Relaxed point defects in Li4Mg2GeSi3Te4S8 (P1)

Each is one defect in a periodic cell, named by the atoms that it adds and removes. Nearby atoms may have rearranged, and its site needn't be the most stable one. Unless it was free, the lattice is the bulk crystal's, which may come from another functional.

Li in place of one Si atom (Ge3Li13Mg6S24Si8Te12, charge -3), loosely relaxed in r2SCAN:
66
Lattice="-8.3971 -6.4899 0.0004 -2.5108 3.2492 -12.249 3.3282 -12.9833 0.0034" pbc="T T T"
S -5.827 -12.35 -12.065
S -4.092 -5.798 -12.038
S -2.337 0.681 -12.046
Ge -3.477 -0.119 -10.351
Ge -6.867 -13.108 -10.291
Te -2.652 -12.325 -10.335
Li -2.682 -9.379 -10.348
S -5.06 -8.853 -10.28
Ge -5.132 -6.603 -10.266
Te -7.61 -5.772 -10.312
Li -7.723 -2.861 -10.28
Li -1.031 -2.858 -10.282
S -3.404 -2.353 -10.31
S -6.79 -15.344 -10.225
Te -0.942 -5.775 -10.245
S -8.34 -8.728 -8.165
Li -6.015 -9.389 -8.099
Li 0.562 -9.445 -8.098
S -1.795 -8.743 -8.108
Si -8.478 -6.608 -8.077
S -6.762 -2.241 -8.094
Te -2.507 0.667 -8.072
Si -3.433 -13.103 -8.041
Te -5.853 -12.285 -8.038
Si -1.79 -6.605 -7.997
Te -4.188 -5.752 -7.989
Li -4.31 -2.807 -8.046
S -2.477 -12.28 -6.37
S -0.733 -5.859 -6.367
S -7.56 -5.748 -6.414
Mg -1.065 -3.378 -6.204
Mg -2.727 -9.863 -6.092
S -3.2 -2.582 -6.093
Mg -4.46 -16.256 -6.018
S -6.849 -15.612 -5.931
S -5.036 -9.141 -5.898
Li -4.49 -3.166 -4.293
Si -6.036 -9.829 -4.182
Si 0.63 -9.839 -4.193
S -8.071 -9.23 -4.199
Li -8.017 -6.749 -4.207
S -3.407 -15.575 -4.075
Li -2.926 -13.343 -4.133
Te -5.767 -12.355 -4.108
Te 0.862 -12.361 -4.079
S -1.422 -9.231 -4.112
Li -1.456 -6.764 -4.149
Te -4.04 -5.878 -4.047
Li -3.885 -16.545 -2.055
Te 1.613 -9.108 -1.96
Si -5.109 -6.624 -1.999
S -7.185 -6.035 -2.002
S -0.487 -5.896 -2.02
Li -0.636 -3.397 -1.986
Si -6.869 -13.069 -1.938
S -2.129 -12.411 -1.93
Li -2.254 -9.999 -1.928
Te -5.051 -9.197 -1.935
Si -0.088 -13.11 -1.801
Te -3.298 -2.556 -1.839
S -5.842 -12.434 -0.214
S 0.95 -12.181 -0.2
S -4.179 -5.958 -0.213
Mg -3.504 -13.175 -0.058
Mg -1.855 -6.632 -0.082
Mg -0.141 -0.16 -0.043

Li in place of one Si atom (Ge3Li13Mg6S24Si8Te12, charge -2, atomic moments summing to 0.6 μB), relaxed in r2SCAN:
66
Lattice="-8.3971 -6.4899 0.0004 -2.5108 3.2492 -12.249 3.3282 -12.9833 0.0034" pbc="T T T"
S -5.818 -12.351 -12.054
S -4.093 -5.811 -12.032
S -2.335 0.682 -12.038
Li -2.702 -9.373 -10.364
Ge -6.857 -13.108 -10.279
Te -2.634 -12.323 -10.329
S -5.081 -8.854 -10.279
Ge -5.153 -6.61 -10.273
Te -7.631 -5.785 -10.313
Te -0.933 -5.791 -10.276
Li -7.711 -2.859 -10.268
Li -0.992 -2.855 -10.299
S -3.373 -2.362 -10.304
Ge -3.466 -0.129 -10.342
S -6.778 -15.346 -10.213
Li 0.539 -9.482 -8.104
Li -5.997 -9.371 -8.079
S -1.804 -8.753 -8.133
S -8.34 -8.731 -8.137
Si -8.474 -6.607 -8.061
Li -4.299 -2.816 -8.061
S -6.735 -2.246 -8.086
Si -3.433 -13.107 -8.047
Te -5.842 -12.287 -8.021
Si -1.784 -6.617 -8.029
Te -4.183 -5.759 -8.007
Te -2.524 0.601 -8.025
S -2.477 -12.283 -6.374
S -0.711 -5.892 -6.395
S -7.545 -5.733 -6.411
Mg -0.977 -3.42 -6.183
Mg -2.727 -9.866 -6.116
Mg -4.488 -16.244 -6.033
S -3.226 -2.877 -6.007
S -5.012 -9.054 -5.87
S 1.523 -9.114 -5.943
Si -6.025 -9.789 -4.18
Si 0.621 -9.838 -4.204
S -8.061 -9.187 -4.174
Li -1.417 -6.777 -4.174
Li -8.004 -6.707 -4.199
Li -4.631 -3.07 -4.22
S -3.505 -15.519 -4.06
Li -3.011 -13.288 -4.14
Te 0.879 -12.375 -4.098
Te -5.782 -12.319 -4.128
S -1.433 -9.248 -4.121
Te -4.062 -5.83 -4.1
Li -3.953 -16.501 -2.032
Si -6.874 -13.063 -1.958
S -2.13 -12.45 -1.952
Te -4.984 -9.116 -1.968
Te 1.581 -9.107 -1.956
Si -5.104 -6.549 -1.962
S -7.174 -5.991 -1.984
S -0.497 -5.897 -2.035
Li -0.609 -3.412 -1.977
Li -2.196 -10.032 -1.924
Si -0.096 -13.144 -1.848
Te -3.291 -2.615 -1.843
S -5.835 -12.395 -0.256
S 0.937 -12.247 -0.23
S -4.14 -5.909 -0.202
Mg -3.513 -13.182 -0.061
Mg -1.823 -6.644 -0.072
Mg -0.127 -0.157 -0.025

Li in place of one Ge atom (Ge2Li13Mg6S24Si9Te12, charge -3), loosely relaxed in r2SCAN:
66
Lattice="-8.3971 -6.4899 0.0004 -2.5108 3.2492 -12.249 3.3282 -12.9833 0.0034" pbc="T T T"
Mg -6.038 -9.912 -12.232
Mg -4.306 -3.466 -12.159
S -5.897 -12.322 -12.094
S -4.212 -5.912 -12.111
S -2.301 0.751 -12.112
Li -3.393 -0.315 -10.384
S -6.783 -15.327 -10.285
Ge -6.885 -13.105 -10.285
Li -2.74 -9.444 -10.269
Ge -5.272 -6.612 -10.305
Te -7.775 -5.854 -10.321
Te -0.944 -5.722 -10.262
Li -7.721 -2.877 -10.31
Li -1.113 -2.748 -10.263
Te -2.578 -12.18 -10.206
S -5.113 -8.862 -10.233
S -3.4 -2.634 -10.199
Si -3.497 -13.018 -8.118
Li 0.703 -9.538 -8.089
Li -6.096 -9.416 -8.081
S -8.411 -8.679 -8.062
S -1.664 -8.723 -8.115
Li -4.405 -2.863 -8.148
S -6.793 -2.194 -8.108
Te -5.967 -12.319 -7.986
Si -1.807 -6.597 -8.046
Si -8.605 -6.526 -7.967
Te -4.228 -5.892 -7.996
Te -2.533 0.659 -7.928
S -7.383 -5.756 -6.405
S -2.614 -12.294 -6.324
S -0.874 -5.782 -6.34
Mg -4.393 -16.338 -6.152
Mg -2.694 -9.878 -6.187
Mg -1.035 -3.339 -6.164
S -6.684 -15.488 -5.853
S -5.005 -9.064 -5.905
S -3.342 -2.56 -5.887
Li -8.036 -6.726 -4.253
Li -3.026 -13.25 -4.162
Te 0.832 -12.345 -4.158
Si -6.015 -9.778 -4.216
Si 0.683 -9.799 -4.223
S -8.066 -9.206 -4.166
S -1.374 -9.215 -4.174
Li -1.352 -6.756 -4.16
Si -4.307 -3.264 -4.172
S -3.045 -15.692 -4.139
Te -5.81 -12.324 -4.126
Te -4.101 -5.807 -4.124
S -7.207 -5.915 -2.059
Li -3.929 -16.483 -1.984
S -2.199 -12.48 -1.977
Li -2.246 -10.037 -2.008
Te -4.952 -9.068 -2.038
Te 1.694 -9.107 -1.993
S -0.52 -5.98 -1.989
Te -3.248 -2.59 -1.962
Si -6.879 -13.044 -1.927
Si -0.128 -13.026 -1.896
Si -5.174 -6.525 -1.938
Li -0.366 -3.462 -1.848
S -5.84 -12.362 -0.251
S -4.136 -5.86 -0.261
S 0.88 -12.296 -0.226
Mg -0.136 -0.239 -0.054

Li in place of one Ge atom (Ge2Li13Mg6S24Si9Te12, charge -2, atomic moments summing to 0.6 μB), relaxed in r2SCAN:
66
Lattice="-8.3971 -6.4899 0.0004 -2.5108 3.2492 -12.249 3.3282 -12.9833 0.0034" pbc="T T T"
Mg -6.017 -9.928 -12.239
Mg -4.294 -3.537 -12.182
S -4.225 -5.973 -12.104
S -5.75 -12.335 -12.014
S -2.303 0.788 -12.019
Li -3.394 -0.525 -10.533
Te -7.84 -5.879 -10.444
S -6.777 -15.331 -10.26
Ge -6.864 -13.107 -10.268
Li -2.756 -9.304 -10.285
Ge -5.309 -6.615 -10.29
Te -0.928 -5.738 -10.285
Li -7.728 -2.922 -10.321
Li -1.084 -2.834 -10.296
S -5.149 -8.869 -10.216
S -3.375 -2.758 -10.196
Te -2.334 -12.099 -10.045
Li 0.634 -9.501 -8.098
Li -6.142 -9.359 -8.068
S -8.49 -8.671 -8.095
S -1.704 -8.689 -8.105
Si -8.7 -6.531 -8.105
Li -4.388 -2.899 -8.134
S -6.765 -2.166 -8.122
Si -3.47 -13.008 -8.035
Te -5.913 -12.285 -7.996
Si -1.827 -6.56 -8.047
Te -4.264 -5.885 -7.975
Te -2.714 0.654 -7.937
S -7.554 -5.73 -6.505
S -0.856 -5.756 -6.359
S -2.594 -12.267 -6.259
Mg -4.407 -16.301 -6.169
Mg -2.706 -9.833 -6.153
Mg -1.052 -3.323 -6.145
S -6.709 -15.497 -5.887
S -5.026 -9.048 -5.908
S -3.357 -2.55 -5.874
Li -7.987 -6.706 -4.268
Te 0.872 -12.324 -4.168
Si -6.025 -9.772 -4.218
Si 0.697 -9.782 -4.218
S -8.07 -9.185 -4.154
S -1.356 -9.193 -4.155
Li -1.325 -6.723 -4.159
Si -4.319 -3.284 -4.171
S -3.062 -15.727 -4.137
Li -3.08 -13.283 -4.138
Te -5.834 -12.319 -4.132
Te -4.113 -5.823 -4.132
S -2.195 -12.501 -2.003
Li -2.255 -10.059 -2.015
Te -4.958 -9.076 -2.037
Te 1.724 -9.094 -1.991
S -0.505 -5.958 -1.966
S -7.184 -5.912 -2.038
Te -3.241 -2.597 -1.969
Li -3.868 -16.47 -1.927
Si -6.87 -13.042 -1.924
Si -0.131 -13.048 -1.931
Si -5.153 -6.532 -1.925
Li -0.264 -3.453 -1.809
S -5.813 -12.377 -0.252
S 0.876 -12.302 -0.264
S -4.103 -5.873 -0.249
Mg -0.127 -0.195 -0.051

Mg in place of one S atom (Ge3Li12Mg7S23Si9Te12, charge +2), loosely relaxed in r2SCAN:
66
Lattice="-8.3971 -6.4899 0.0004 -2.5108 3.2492 -12.249 3.3282 -12.9833 0.0034" pbc="T T T"
Mg -2.682 3.064 -12.187
Mg -4.245 -13.329 -12.073
S -2.417 0.654 -12.086
S -4.161 -5.829 -12.031
Ge -6.565 -13.192 -10.511
Li -2.665 -9.091 -10.313
Te -7.647 -5.906 -10.29
Te -0.71 -5.854 -10.329
Ge -3.428 -0.139 -10.319
S -6.764 -15.446 -10.19
S -5.063 -8.808 -10.196
Ge -5.133 -6.551 -10.188
Li -1.055 -2.992 -10.232
S -3.434 -2.354 -10.238
Te -2.559 -12.121 -10.138
Li -7.81 -3.155 -10.118
S -6.683 -2.241 -8.15
Te -5.931 -12.375 -8.062
S -8.465 -8.796 -8.084
S -1.702 -8.727 -8.112
Si -1.653 -6.6 -8.083
Si -3.544 -13.109 -7.977
Li -6.112 -9.481 -8.044
Li 0.647 -9.355 -8.024
Si -8.529 -6.675 -8.036
Te -4.043 -5.708 -8.004
Li -4.309 -2.788 -8.001
Te -2.541 0.65 -7.999
S -2.488 -12.285 -6.376
S -7.507 -5.827 -6.414
S -0.747 -5.806 -6.37
Mg -2.744 -9.849 -6.165
Mg -7.741 -3.399 -6.244
Mg -0.999 -3.399 -6.084
S -5.043 -9.037 -5.876
S -6.68 -15.549 -5.841
S -3.295 -2.562 -5.783
S -3.105 -15.652 -4.247
Li -3.093 -13.194 -4.231
Si -6.044 -9.766 -4.195
Si 0.656 -9.789 -4.199
S -1.383 -9.198 -4.198
Li -1.342 -6.767 -4.236
Li -8.014 -6.744 -4.201
Si -4.42 -3.333 -4.217
Te -5.845 -12.304 -4.139
Te 0.898 -12.335 -4.135
S -8.09 -9.175 -4.099
Te -4.174 -5.855 -4.124
Li -4.397 -16.63 -2.561
S -2.226 -12.364 -2.066
Si -6.926 -13.008 -1.963
Li -2.172 -9.873 -2.025
Te -5.007 -9.07 -1.961
S -0.587 -5.961 -2.033
Li -0.499 -3.548 -1.953
Te -3.426 -2.549 -1.975
Si -0.179 -12.946 -1.923
Te 1.574 -9.06 -1.928
Si -5.223 -6.549 -1.937
S -7.236 -5.879 -1.907
S 0.866 -12.301 -0.25
S -5.975 -12.327 -0.218
S -4.219 -5.893 -0.151
Mg -3.597 -12.313 -0.084
Mg -1.797 -6.662 0.001

Mg in place of one S atom (Ge3Li12Mg7S23Si9Te12, charge +4), loosely relaxed in r2SCAN:
66
Lattice="-8.3971 -6.4899 0.0004 -2.5108 3.2492 -12.249 3.3282 -12.9833 0.0034" pbc="T T T"
Mg -6.119 -9.847 -12.15
Mg 0.637 -9.817 -12.227
S -4.124 -5.784 -12.036
S -2.449 0.764 -12.038
S -5.775 -12.242 -11.869
Te -2.652 -12.213 -10.259
Li -2.749 -9.262 -10.339
Ge -5.261 -6.559 -10.346
Te -0.958 -5.791 -10.334
Te -7.709 -5.68 -10.258
Li -1.069 -2.868 -10.336
Li -7.717 -2.703 -10.268
S -3.416 -2.282 -10.263
Ge -3.517 -0.06 -10.312
S -6.795 -15.33 -10.173
Ge -6.893 -13.098 -10.18
S -5.11 -8.759 -10.185
Li -6.079 -9.598 -8.162
S -8.381 -8.771 -8.156
Te -4.104 -5.516 -8.208
Li 0.43 -9.372 -8.084
S -1.88 -8.67 -8.112
Si -8.576 -6.674 -8.116
Si -1.764 -6.562 -8.077
Li -4.301 -2.604 -8.052
S -6.683 -2.197 -8.057
Si -3.521 -13.036 -8.023
Te -2.556 0.635 -7.959
Te -5.948 -12.368 -7.87
Mg -4.912 -16.426 -6.717
S -2.459 -12.233 -6.396
S -0.815 -5.773 -6.396
S -7.708 -5.815 -6.299
Mg -0.889 -3.366 -6.171
Mg -2.661 -9.812 -6.101
Mg -5.466 -6.727 -6.137
S -5.083 -9.1 -5.879
S 1.487 -8.976 -5.864
S -3.202 -2.498 -5.742
Li -0.837 -6.884 -4.26
Li -3.082 -12.744 -4.152
Te -5.876 -12.292 -4.142
Te 0.743 -12.347 -4.147
Si -6.114 -9.771 -4.098
Si 0.609 -9.81 -4.138
S -8.135 -9.141 -4.108
S -1.435 -9.22 -4.043
Li -8.344 -6.714 -3.984
Si -3.603 -3.456 -4.005
Te -3.883 -5.925 -3.934
Te 1.764 -9.062 -1.996
S -0.51 -5.976 -2.008
S -7.203 -5.869 -2.007
Si -6.859 -13.014 -1.884
Si -0.227 -12.945 -1.891
S -2.288 -12.457 -1.911
Li -2.249 -10.003 -1.875
Te -5.038 -9.093 -1.917
Li -0.344 -3.578 -1.86
Si -5.22 -6.574 -1.788
Te -3.548 -2.592 -1.753
Li -3.975 -16.487 -1.613
S 0.839 -12.254 -0.254
S -5.87 -12.25 -0.22
S -4.155 -5.803 -0.193
Mg -1.833 -6.622 -0.009

Mg in place of one S atom (Ge3Li12Mg7S23Si9Te12, charge -2), loosely relaxed in r2SCAN:
66
Lattice="-8.3971 -6.4899 0.0004 -2.5108 3.2492 -12.249 3.3282 -12.9833 0.0034" pbc="T T T"
Mg -2.549 2.894 -12.216
S -4.031 -5.864 -12.125
S -2.37 0.517 -11.99
S -6.672 -15.211 -10.44
Ge -6.245 -12.842 -10.375
Li -2.723 -9.423 -10.368
S -5.107 -8.973 -10.408
Ge -5.137 -6.697 -10.387
Te -7.618 -5.822 -10.41
Li -1.069 -2.875 -10.313
Ge -3.581 -0.201 -10.282
Te -2.768 -12.366 -10.237
Te -0.617 -5.659 -10.228
Li -7.686 -2.878 -10.228
S -3.488 -2.439 -10.217
Li 0.706 -9.315 -8.334
S -8.41 -8.753 -8.18
S -1.679 -8.748 -8.246
Si -8.484 -6.621 -8.162
Si -1.69 -6.604 -8.153
Li -6.041 -9.525 -8.142
Te -4.127 -5.883 -8.098
Te -2.498 0.679 -8.086
Li -4.44 -2.964 -7.988
Si -3.522 -13.104 -7.859
S -6.781 -2.26 -7.919
Te -5.87 -12.367 -7.61
S -7.546 -5.724 -6.513
S -0.821 -5.84 -6.388
S -2.324 -12.301 -6.324
Mg -2.703 -9.879 -6.266
Mg -1.015 -3.394 -6.204
S -6.89 -15.526 -6.046
S -4.959 -8.97 -5.957
Mg -4.54 -16.311 -5.888
S -3.277 -2.598 -5.914
Si -5.955 -9.767 -4.299
Si 0.541 -9.72 -4.346
S -8.007 -9.197 -4.258
Li -7.919 -6.71 -4.332
Li -2.735 -13.462 -4.192
S -1.507 -9.17 -4.239
Li -1.491 -6.68 -4.195
Te -5.739 -12.319 -4.111
Te 1.006 -12.221 -4.128
Te -4.242 -5.517 -4.102
Si -4.421 -2.849 -4.09
Mg -3.836 -16.399 -2.994
S -1.997 -12.389 -2.065
Te -4.974 -9.038 -2.064
Te 1.525 -8.998 -2.135
Li -2.188 -9.963 -2.021
Si -5.179 -6.478 -1.976
S -7.274 -5.997 -2.025
S -0.535 -5.857 -2.013
Li -0.331 -3.428 -2.02
Si 0.055 -12.968 -1.9
Si -6.882 -12.944 -1.94
Te -2.938 -2.46 -1.938
S -3.464 -15.591 -0.75
Mg -3.505 -13.244 -0.285
Li -5.458 -16.96 -0.177
S -5.833 -12.346 -0.238
S 1.071 -12.236 -0.178
S -4.152 -5.885 -0.247
Mg -1.84 -6.699 -0.052

Mg in place of one S atom (Ge3Li12Mg7S23Si9Te12, charge -4), loosely relaxed in r2SCAN:
66
Lattice="-8.3971 -6.4899 0.0004 -2.5108 3.2492 -12.249 3.3282 -12.9833 0.0034" pbc="T T T"
S -3.973 -5.954 -12.209
Mg -4.232 -3.577 -12.232
S -5.926 -12.56 -12.099
Mg -5.954 -10.169 -12.136
Ge -5.451 -6.829 -10.631
Ge -3.068 0.095 -10.62
S -3.3 -2.341 -10.401
Ge -6.899 -13.6 -10.293
S -4.849 -9.13 -10.282
Li -1.002 -2.821 -10.319
Li -7.61 -2.466 -10.31
Te -2.549 -12.279 -10.216
Li -2.52 -9.487 -10.242
Te -0.85 -5.705 -10.231
Te -8.183 -5.146 -9.948
Mg 0.924 -10.481 -9.403
Li -4.308 -2.819 -8.275
Li -5.978 -9.304 -8.178
S -8.349 -8.551 -8.199
Te -4.348 -5.899 -8.182
S -1.466 -8.629 -8.051
Si -1.949 -6.517 -8.137
S -6.712 -2.145 -8.073
Si -3.476 -12.984 -8.023
Te -5.883 -12.221 -8.011
Si -8.7 -6.406 -7.867
Te -2.714 0.479 -7.437
Li 0.613 -7.432 -6.928
S -0.974 -5.735 -6.362
S -2.54 -12.239 -6.275
Mg -0.968 -3.275 -6.331
Mg -2.621 -9.833 -6.211
S -7.447 -5.817 -6.24
Mg -7.651 -3.422 -6.201
S -4.933 -9.038 -5.898
S -3.338 -2.67 -5.924
S -6.634 -15.648 -5.85
Si -5.97 -9.816 -4.253
S -8.025 -9.235 -4.311
S -3.067 -15.709 -4.187
Te -5.804 -12.378 -4.181
Si 0.721 -9.89 -4.179
S -1.318 -9.246 -4.174
Li -1.43 -6.802 -4.185
Te -4.157 -5.883 -4.152
Si -4.351 -3.328 -4.22
Li -3.02 -13.257 -4.14
Te 0.801 -12.453 -4.105
Li -8.099 -6.771 -4.125
Li -0.768 -3.77 -2.439
S -0.475 -6.143 -2.069
Li -3.85 -16.567 -2.013
Li -2.194 -10.077 -1.985
Te 1.813 -9.17 -2.012
Te -4.957 -9.132 -2.024
S -7.192 -6.009 -1.966
Te -3.345 -2.641 -2.027
Si -6.804 -13.11 -1.948
S -2.253 -12.551 -1.935
Si -5.154 -6.591 -1.924
Si -0.174 -13.045 -1.84
S -0.061 -2.779 -0.563
S -5.747 -12.432 -0.278
S -4.068 -5.934 -0.269
S 0.911 -12.374 -0.206
Mg -0.194 -0.465 -0.035

Mg in place of one S atom (Ge3Li12Mg7S23Si9Te12, charge +3, atomic moments summing to 0.5 μB), relaxed in r2SCAN:
66
Lattice="-8.3971 -6.4899 0.0004 -2.5108 3.2492 -12.249 3.3282 -12.9833 0.0034" pbc="T T T"
Mg -6.082 -9.869 -12.17
Mg -4.352 -3.368 -12.241
S -4.127 -5.789 -12.037
S -2.42 0.746 -12.046
S -5.754 -12.263 -11.875
Te -2.638 -12.237 -10.276
Li -2.72 -9.294 -10.34
Ge -5.239 -6.581 -10.336
Te -0.96 -5.792 -10.319
Li -1.057 -2.866 -10.309
Li -7.728 -2.716 -10.288
Ge -3.49 -0.061 -10.314
S -6.804 -15.334 -10.187
Ge -6.893 -13.102 -10.198
S -5.092 -8.785 -10.186
Te -7.688 -5.709 -10.24
S -3.407 -2.285 -10.242
Li -6.092 -9.589 -8.151
Te -4.105 -5.541 -8.192
Li 0.468 -9.364 -8.074
S -8.397 -8.784 -8.111
S -1.856 -8.681 -8.097
Si -8.559 -6.686 -8.092
Si -1.755 -6.569 -8.057
S -6.696 -2.202 -8.076
Si -3.509 -13.039 -8.032
Li -4.305 -2.594 -8.012
Te -2.529 0.66 -7.97
Te -5.94 -12.368 -7.89
Mg -4.854 -16.434 -6.655
S -2.466 -12.242 -6.389
S -0.799 -5.778 -6.384
S -7.677 -5.829 -6.284
Mg -2.651 -9.819 -6.08
Mg -5.422 -6.736 -6.06
Mg -0.985 -3.364 -6.114
S -6.869 -15.467 -5.86
S -5.075 -9.124 -5.883
S -3.249 -2.505 -5.821
Li -3.071 -12.834 -4.154
Li -0.951 -6.823 -4.206
Te -5.869 -12.296 -4.125
Te 0.747 -12.332 -4.144
Si -6.108 -9.777 -4.094
Si 0.635 -9.801 -4.133
S -8.125 -9.144 -4.105
Si -4.217 -3.251 -4.137
S -1.408 -9.196 -4.039
Li -8.35 -6.724 -3.979
Te -3.892 -5.795 -3.929
Te 1.81 -9.051 -2
S -0.492 -5.96 -1.969
S -7.205 -5.871 -2.008
Si -6.844 -13.007 -1.866
Si -0.207 -13.008 -1.886
S -2.27 -12.474 -1.927
Li -2.247 -10.02 -1.886
Te -5.02 -9.083 -1.931
Li -0.516 -3.52 -1.896
Te -3.373 -2.577 -1.86
Si -5.201 -6.558 -1.848
Li -3.858 -16.478 -1.672
S 0.847 -12.244 -0.259
S -5.84 -12.274 -0.196
S -4.164 -5.824 -0.205
Mg 3.144 -13.079 0.003

Mg in place of one S atom (Ge3Li12Mg7S23Si9Te12, charge -1, atomic moments summing to 0.3 μB), relaxed in r2SCAN:
66
Lattice="-8.3971 -6.4899 0.0004 -2.5108 3.2492 -12.249 3.3282 -12.9833 0.0034" pbc="T T T"
S -4.034 -5.881 -12.115
S -2.389 0.523 -12.039
S -6.698 -15.24 -10.48
Ge -6.22 -12.896 -10.388
Li -2.698 -9.427 -10.368
S -5.092 -8.942 -10.352
Ge -5.107 -6.686 -10.362
Te -7.564 -5.796 -10.358
Te -2.771 -12.366 -10.264
Li -7.679 -2.829 -10.252
Li -1.078 -2.85 -10.294
Ge -3.58 -0.165 -10.307
Te -0.578 -5.621 -10.201
S -3.492 -2.4 -10.211
Li 0.688 -9.316 -8.364
S -1.675 -8.71 -8.236
Si -1.687 -6.572 -8.165
Li -6.078 -9.53 -8.1
S -8.445 -8.726 -8.135
Si -8.484 -6.601 -8.132
Te -4.132 -5.85 -8.097
Te -2.492 0.721 -8.106
Li -4.439 -2.923 -7.98
Si -3.541 -13.047 -7.868
S -6.767 -2.213 -7.931
Te -5.887 -12.35 -7.595
S -7.532 -5.739 -6.469
S -2.271 -12.209 -6.403
S -0.85 -5.773 -6.405
Mg -2.722 -9.802 -6.256
Mg -1.106 -3.339 -6.16
S 1.49 -9.06 -6.062
Mg -4.583 -16.322 -6.028
S -4.997 -8.941 -5.927
S -3.4 -2.546 -5.814
Li -2.737 -13.117 -4.254
Si -5.988 -9.794 -4.295
Si 0.547 -9.756 -4.347
Li -7.98 -6.784 -4.328
Te -5.759 -12.351 -4.157
Te 0.962 -12.274 -4.174
S -8.047 -9.232 -4.221
S -1.487 -9.176 -4.203
Li -1.317 -6.723 -4.211
Te -4.046 -5.746 -4.141
Si -4.464 -3.165 -4.05
Mg -3.692 -16.392 -2.905
Te 1.761 -9.015 -2.264
S -7.173 -5.942 -2.137
S -2.029 -12.397 -2.04
Li -2.249 -9.965 -2.007
Te -5.034 -9.087 -2.042
Si -5.101 -6.542 -2.013
S -0.479 -5.977 -2.002
Li -0.413 -3.535 -2.015
Te -3.048 -2.517 -1.951
Si -6.804 -12.955 -1.921
Si 0.017 -13.004 -1.94
S -3.576 -15.553 -0.639
S -4.129 -5.89 -0.276
Mg -3.511 -13.201 -0.213
S -5.818 -12.31 -0.205
S 1.068 -12.308 -0.227
Mg 0.015 -0.337 -0.077
Li -5.648 -16.918 -0.05
Mg -1.822 -6.71 -0.03

Mg in place of one S atom (Ge3Li12Mg7S23Si9Te12, charge -3, atomic moments summing to 0.4 μB), loosely relaxed in r2SCAN:
66
Lattice="-8.3971 -6.4899 0.0004 -2.5108 3.2492 -12.249 3.3282 -12.9833 0.0034" pbc="T T T"
S -5.899 -12.54 -12.107
Mg -5.977 -10.141 -12.143
S -4.031 -5.947 -12.135
Ge -3.142 0.042 -10.589
Ge -5.512 -6.75 -10.536
Ge -6.898 -13.614 -10.367
Li -1.03 -2.793 -10.353
S -3.351 -2.327 -10.377
S -4.947 -9.063 -10.27
Te -0.81 -5.706 -10.258
Li -7.424 -2.347 -10.329
Te -2.598 -12.255 -10.219
Li -2.632 -9.437 -10.239
Te -8.344 -4.995 -9.986
Mg 0.796 -10.484 -9.281
Li -6.055 -9.292 -8.172
S -8.406 -8.497 -8.241
Si -1.874 -6.531 -8.154
Li -4.276 -2.821 -8.21
Te -5.919 -12.292 -8.119
S -1.402 -8.666 -8.097
Te -4.268 -5.906 -8.131
Si -3.48 -13.001 -8.019
S -6.667 -2.148 -8.048
Si -8.763 -6.357 -7.904
Te -2.785 0.46 -7.406
Li 0.669 -7.425 -6.852
S -0.936 -5.744 -6.372
S -2.601 -12.224 -6.269
S -7.449 -5.796 -6.321
Mg -0.953 -3.27 -6.343
Mg -2.609 -9.819 -6.231
Mg -7.628 -3.402 -6.175
S -4.943 -9.081 -5.936
S -3.309 -2.661 -5.894
S -6.626 -15.69 -5.846
Si -5.961 -9.834 -4.265
S -8.012 -9.237 -4.319
S -3.046 -15.701 -4.161
Te -5.774 -12.398 -4.176
Si 0.719 -9.916 -4.175
S -1.315 -9.262 -4.186
Li -8.051 -6.765 -4.185
Li -1.447 -6.813 -4.2
Te -4.172 -5.891 -4.185
Si -4.333 -3.335 -4.203
Li -2.964 -13.25 -4.103
Te 0.817 -12.479 -4.079
Li -0.755 -3.771 -2.443
S -0.482 -6.159 -2.085
Li -3.873 -16.572 -2.009
Si -6.814 -13.125 -1.964
Li -2.158 -10.067 -1.955
Te 1.786 -9.185 -2.004
Te -4.933 -9.142 -2.043
S -7.179 -6.023 -1.973
Te -3.327 -2.661 -2.002
S -2.193 -12.541 -1.89
Si -5.131 -6.608 -1.949
Si -0.129 -13.073 -1.806
S -0.012 -2.878 -0.517
S -5.766 -12.435 -0.294
S -4.041 -5.91 -0.316
S 0.974 -12.428 -0.153
Mg -0.159 -0.56 -0.153
Mg -1.727 -6.818 0

Mg in place of one Te atom (Ge3Li12Mg7S24Si9Te11, charge +2), loosely relaxed in r2SCAN:
66
Lattice="-8.3971 -6.4899 0.0004 -2.5108 3.2492 -12.249 3.3282 -12.9833 0.0034" pbc="T T T"
S -5.777 -12.329 -12.221
Mg -4.319 -3.375 -12.226
S -2.194 0.466 -12.059
S -4.109 -5.786 -12.043
S -6.872 -15.444 -10.41
Ge -6.836 -13.209 -10.388
Te -0.927 -5.906 -10.363
S -4.986 -8.849 -10.303
Ge -5.113 -6.602 -10.263
Te -7.586 -5.862 -10.32
Li -0.983 -2.894 -10.301
Ge -3.271 -0.164 -10.258
Li -7.816 -3.026 -10.233
S -3.389 -2.376 -10.192
Li -2.607 -9.032 -10.145
Te -2.351 -12.044 -10.01
S -6.749 -2.231 -8.165
Te -5.908 -12.332 -8.111
Li -6.023 -9.364 -8.089
Li 0.676 -9.387 -8.076
S -8.387 -8.737 -8.1
Li -4.399 -2.923 -8.051
Si -3.497 -13.108 -7.978
S -1.663 -8.703 -7.983
Si -8.42 -6.611 -8.045
Si -1.727 -6.576 -8.001
Te -4.137 -5.81 -7.978
Te -2.428 0.71 -7.983
S -7.384 -5.765 -6.433
S -0.75 -5.697 -6.382
S -2.56 -12.271 -6.319
Mg -4.44 -16.344 -6.188
Mg -2.782 -9.821 -6.067
Mg -1.027 -3.267 -6.099
S -3.33 -2.406 -5.96
S -6.73 -15.532 -5.862
S -5.069 -8.962 -5.853
Te 0.985 -12.329 -4.286
Li -7.982 -6.674 -4.264
S -3.224 -15.502 -4.232
Li -3.344 -13.096 -4.18
Si 0.628 -9.799 -4.209
Li -1.173 -6.733 -4.201
Si -4.435 -2.658 -4.193
Te -5.938 -12.192 -4.12
Si -6.079 -9.643 -4.147
S -1.403 -9.196 -4.114
S -8.134 -9.079 -4.074
Te -3.887 -5.167 -3.841
Si -0.464 -13.773 -2.762
Li -4.117 -16.375 -2.153
S -2.13 -12.603 -2.117
S -7.222 -5.825 -2.054
Te 1.63 -9.063 -1.995
Te -4.895 -8.837 -2.011
Si -5.146 -6.302 -1.966
S -0.535 -5.911 -1.955
Li -0.72 -3.428 -1.951
Si -6.886 -12.986 -1.896
Li -2.052 -10.084 -1.944
S -2.563 -1.586 -1.219
S -5.791 -12.314 -0.242
Mg -4.198 -3.201 -0.191
Mg -0.021 -0.442 -0.212
Mg -3.48 -13.101 -0.09
S -4.171 -5.679 -0.123
